Relaxed crystal structures

Eu3Cu2Se4 (P-3m1), relaxed in r2SCAN:
{"group": "P-3m1", "cell": {"a": 4.198, "c": 14.327}, "sites": [["Eu", "1a", 0, 0, 0], ["Eu", "2c", 0, 0, 0.2626], ["Cu", "2d", "1/3", "2/3", 0.4353], ["Se", "2d", "1/3", "2/3", 0.1311], ["Se", "2d", "1/3", "2/3", 0.6105]]}

Eu3Cu2Se4 (R-3m), relaxed in r2SCAN:
{"group": "R-3m", "cell": {"a": 4.219, "c": 42.019}, "sites": [["Eu", "3a", 0, 0, 0], ["Eu", "6c", 0, 0, 0.4192], ["Cu", "6c", 0, 0, 0.1889], ["Se", "6c", 0, 0, 0.2904], ["Se", "6c", 0, 0, 0.1292]]}

Eu3Cu2Se4 (C2/m), relaxed in r2SCAN:
{"group": "C2/m", "cell": {"a": 15.148, "b": 4.03, "c": 7.504, "beta": 111.91}, "sites": [["Eu", "2a", 0, 0, 0], ["Eu", "4i", 0.8687, 0, 0.4328], ["Cu", "4i", 0.6908, 0, 0.9992], ["Se", "4i", 0.2125, 0, 0.2187], ["Se", "4i", 0.4713, 0, 0.2599]]}

Eu3Cu2Se4 (C2/c), relaxed in r2SCAN:
{"group": "C2/c", "cell": {"a": 12.366, "b": 9.83, "c": 7.318, "beta": 98.08}, "sites": [["Eu", "8f", 0.1482, 0.115, 0.6449], ["Eu", "4e", 0, 0.4012, 0.25], ["Cu", "8f", 0.299, 0.1387, 0.0586], ["Se", "8f", 0.0894, 0.1747, 0.0245], ["Se", "8f", 0.3279, 0.076, 0.3988]]}

Eu3Cu2Se4 (C2/m), relaxed in r2SCAN:
{"group": "C2/m", "cell": {"a": 14.747, "b": 4.2, "c": 7.248, "beta": 97.91}, "sites": [["Eu", "4i", 0.7524, 0, 0.2487], ["Eu", "2d", 0, 0.5, 0.5], ["Cu", "4i", 0.095, 0, 0.0395], ["Se", "4i", 0.6189, 0, 0.8862], ["Se", "4i", 0.1271, 0, 0.3765]]}

Eu3Cu2Se4 (P3), relaxed in r2SCAN:
{"group": "P3", "cell": {"a": 4.344, "c": 27.672}, "sites": [["Se", "1a", 0, 0, 0], ["Eu", "1b", "1/3", "2/3", 0.058], ["Se", "1c", "2/3", "1/3", 0.1259], ["Eu", "1a", 0, 0, 0.187], ["Se", "1b", "1/3", "2/3", 0.2522], ["Eu", "1c", "2/3", "1/3", 0.3153], ["Se", "1a", 0, 0, 0.3757], ["Cu", "3d", 0.3333, -0.005, 0.4471], ["Se", "1c", "2/3", "1/3", 0.5184], ["Eu", "1a", 0, 0, 0.5791], ["Se", "1b", "1/3", "2/3", 0.6416], ["Eu", "1c", "2/3", "1/3", 0.7078], ["Se", "1a", 0, 0, 0.7675], ["Eu", "1b", "1/3", "2/3", 0.8381], ["Se", "1c", "2/3", "1/3", 0.8883], ["Cu", "1c", "2/3", "1/3", 0.9746]]}

Eu3Cu2Se4 (Pnnm), relaxed in r2SCAN:
{"group": "Pnnm", "cell": {"a": 7.069, "b": 15.163, "c": 4.203}, "sites": [["Eu", "2c", 0, 0.5, 0], ["Eu", "4g", 0.3435, 0.2877, 0], ["Cu", "4g", 0.1144, 0.0769, 0], ["Se", "4g", 0.7373, 0.3461, 0], ["Se", "4g", 0.7613, 0.0768, 0]]}

Eu3Cu2Se4 (R-3m), relaxed in r2SCAN:
{"group": "R-3m", "cell": {"a": 4.22, "c": 84.015}, "sites": [["Eu", "3a", 0, 0, 0], ["Eu", "3b", 0, 0, 0.5], ["Eu", "6c", 0, 0, 0.2905], ["Eu", "6c", 0, 0, 0.4191], ["Cu", "6c", 0, 0, 0.1151], ["Cu", "6c", 0, 0, 0.196], ["Se", "6c", 0, 0, 0.3548], ["Se", "6c", 0, 0, 0.0644], ["Se", "6c", 0, 0, 0.2259], ["Se", "6c", 0, 0, 0.145]]}

Eu3Cu2Se4 (C2/m), relaxed in r2SCAN:
{"group": "C2/m", "cell": {"a": 7.303, "b": 4.226, "c": 14.256, "beta": 101.2}, "sites": [["Eu", "2a", 0, 0, 0], ["Eu", "4i", 0.4312, 0, 0.258], ["Cu", "4i", 0.1631, 0, 0.566], ["Se", "4i", 0.2846, 0, 0.871], ["Se", "4i", 0.1486, 0, 0.3881]]}

Eu3Cu2Se4 (P-1), relaxed in r2SCAN:
{"group": "P-1", "cell": {"a": 4.299, "b": 10.573, "c": 19.985, "alpha": 87.89, "beta": 89.81, "gamma": 89.85}, "sites": [["Eu", "2i", 0.2445, 0.4654, 0.2858], ["Eu", "2i", 0.2471, 0.155, 0.1626], ["Eu", "2i", 0.2493, 0.8317, 0.0317], ["Eu", "2i", 0.2518, 0.5053, 0.906], ["Eu", "2i", 0.2552, 0.1812, 0.777], ["Eu", "2i", 0.2583, 0.9642, 0.6061], ["Cu", "2i", 0.0825, 0.4261, 0.4579], ["Cu", "2i", 0.0892, 0.6689, 0.4287], ["Cu", "2i", 0.412, 0.6978, 0.528], ["Cu", "2i", 0.4196, 0.462, 0.5562], ["Se", "2i", 0.2198, 0.2579, 0.3875], ["Se", "2i", 0.2432, 0.9747, 0.2787], ["Se", "2i", 0.2442, 0.8751, 0.4605], ["Se", "2i", 0.2468, 0.6552, 0.1561], ["Se", "2i", 0.2493, 0.3297, 0.0312], ["Se", "2i", 0.252, 0.0063, 0.9062], ["Se", "2i", 0.254, 0.6774, 0.7874], ["Se", "2i", 0.2607, 0.3675, 0.6611]]}

Sr3Cu2Se4 (P-1), no spin, relaxed in r2SCAN:
{"group": "P-1", "cell": {"a": 4.44, "b": 10.767, "c": 20.296, "alpha": 84.79, "beta": 91.52, "gamma": 89.3}, "sites": [["Sr", "2i", 0.2954, 0.4412, 0.2796], ["Sr", "2i", 0.2701, 0.1393, 0.1602], ["Sr", "2i", 0.2528, 0.8281, 0.0316], ["Sr", "2i", 0.2398, 0.5166, 0.905], ["Sr", "2i", 0.2365, 0.1995, 0.7772], ["Sr", "2i", 0.2487, 0.9548, 0.6226], ["Cu", "2i", 0.0718, 0.4354, 0.4528], ["Cu", "2i", 0.0813, 0.6779, 0.4324], ["Cu", "2i", 0.4245, 0.6948, 0.5251], ["Cu", "2i", 0.4269, 0.4584, 0.5534], ["Se", "2i", 0.2104, 0.2559, 0.3993], ["Se", "2i", 0.2582, 0.9514, 0.2854], ["Se", "2i", 0.2834, 0.8688, 0.4538], ["Se", "2i", 0.2643, 0.6409, 0.1601], ["Se", "2i", 0.2537, 0.328, 0.0314], ["Se", "2i", 0.2398, 0.017, 0.9048], ["Se", "2i", 0.2187, 0.7067, 0.7793], ["Se", "2i", 0.1872, 0.4055, 0.652]]}

Sr3Cu2Se4 (C2/m), no spin, relaxed in r2SCAN:
{"group": "C2/m", "cell": {"a": 7.415, "b": 4.292, "c": 14.57, "beta": 101.21}, "sites": [["Sr", "2a", 0, 0, 0], ["Sr", "4i", 0.4328, 0, 0.2599], ["Cu", "4i", 0.1587, 0, 0.5626], ["Se", "4i", 0.2838, 0, 0.87], ["Se", "4i", 0.151, 0, 0.3904]]}

Eu3Cu2Se4 (P-1), relaxed in HSE06:
{"group": "P-1", "cell": {"a": 4.337, "b": 10.689, "c": 20.193, "alpha": 86.79, "beta": 90.86, "gamma": 89.19}, "sites": [["Eu", "2i", 0.2732, 0.4538, 0.2811], ["Eu", "2i", 0.2596, 0.1485, 0.1612], ["Eu", "2i", 0.2514, 0.8305, 0.0318], ["Eu", "2i", 0.245, 0.5078, 0.9066], ["Eu", "2i", 0.2421, 0.1872, 0.7763], ["Eu", "2i", 0.2596, 0.9663, 0.6098], ["Cu", "2i", 0.0676, 0.4309, 0.4548], ["Cu", "2i", 0.0649, 0.6917, 0.428], ["Cu", "2i", 0.4198, 0.7, 0.5336], ["Cu", "2i", 0.4392, 0.4511, 0.555], ["Se", "2i", 0.1829, 0.2598, 0.3887], ["Se", "2i", 0.2546, 0.9679, 0.2802], ["Se", "2i", 0.2548, 0.8777, 0.4644], ["Se", "2i", 0.2569, 0.6507, 0.1581], ["Se", "2i", 0.2513, 0.3286, 0.0315], ["Se", "2i", 0.2453, 0.0101, 0.9054], ["Se", "2i", 0.2372, 0.6862, 0.7879], ["Se", "2i", 0.2235, 0.3883, 0.6581]]}

Eu3Cu2Se4 (R-3m), relaxed in HSE06:
{"group": "R-3m", "cell": {"a": 4.277, "c": 42.539}, "sites": [["Eu", "3a", 0, 0, 0], ["Eu", "6c", 0, 0, 0.4194], ["Cu", "6c", 0, 0, 0.1879], ["Se", "6c", 0, 0, 0.1288], ["Se", "6c", 0, 0, 0.2903]]}
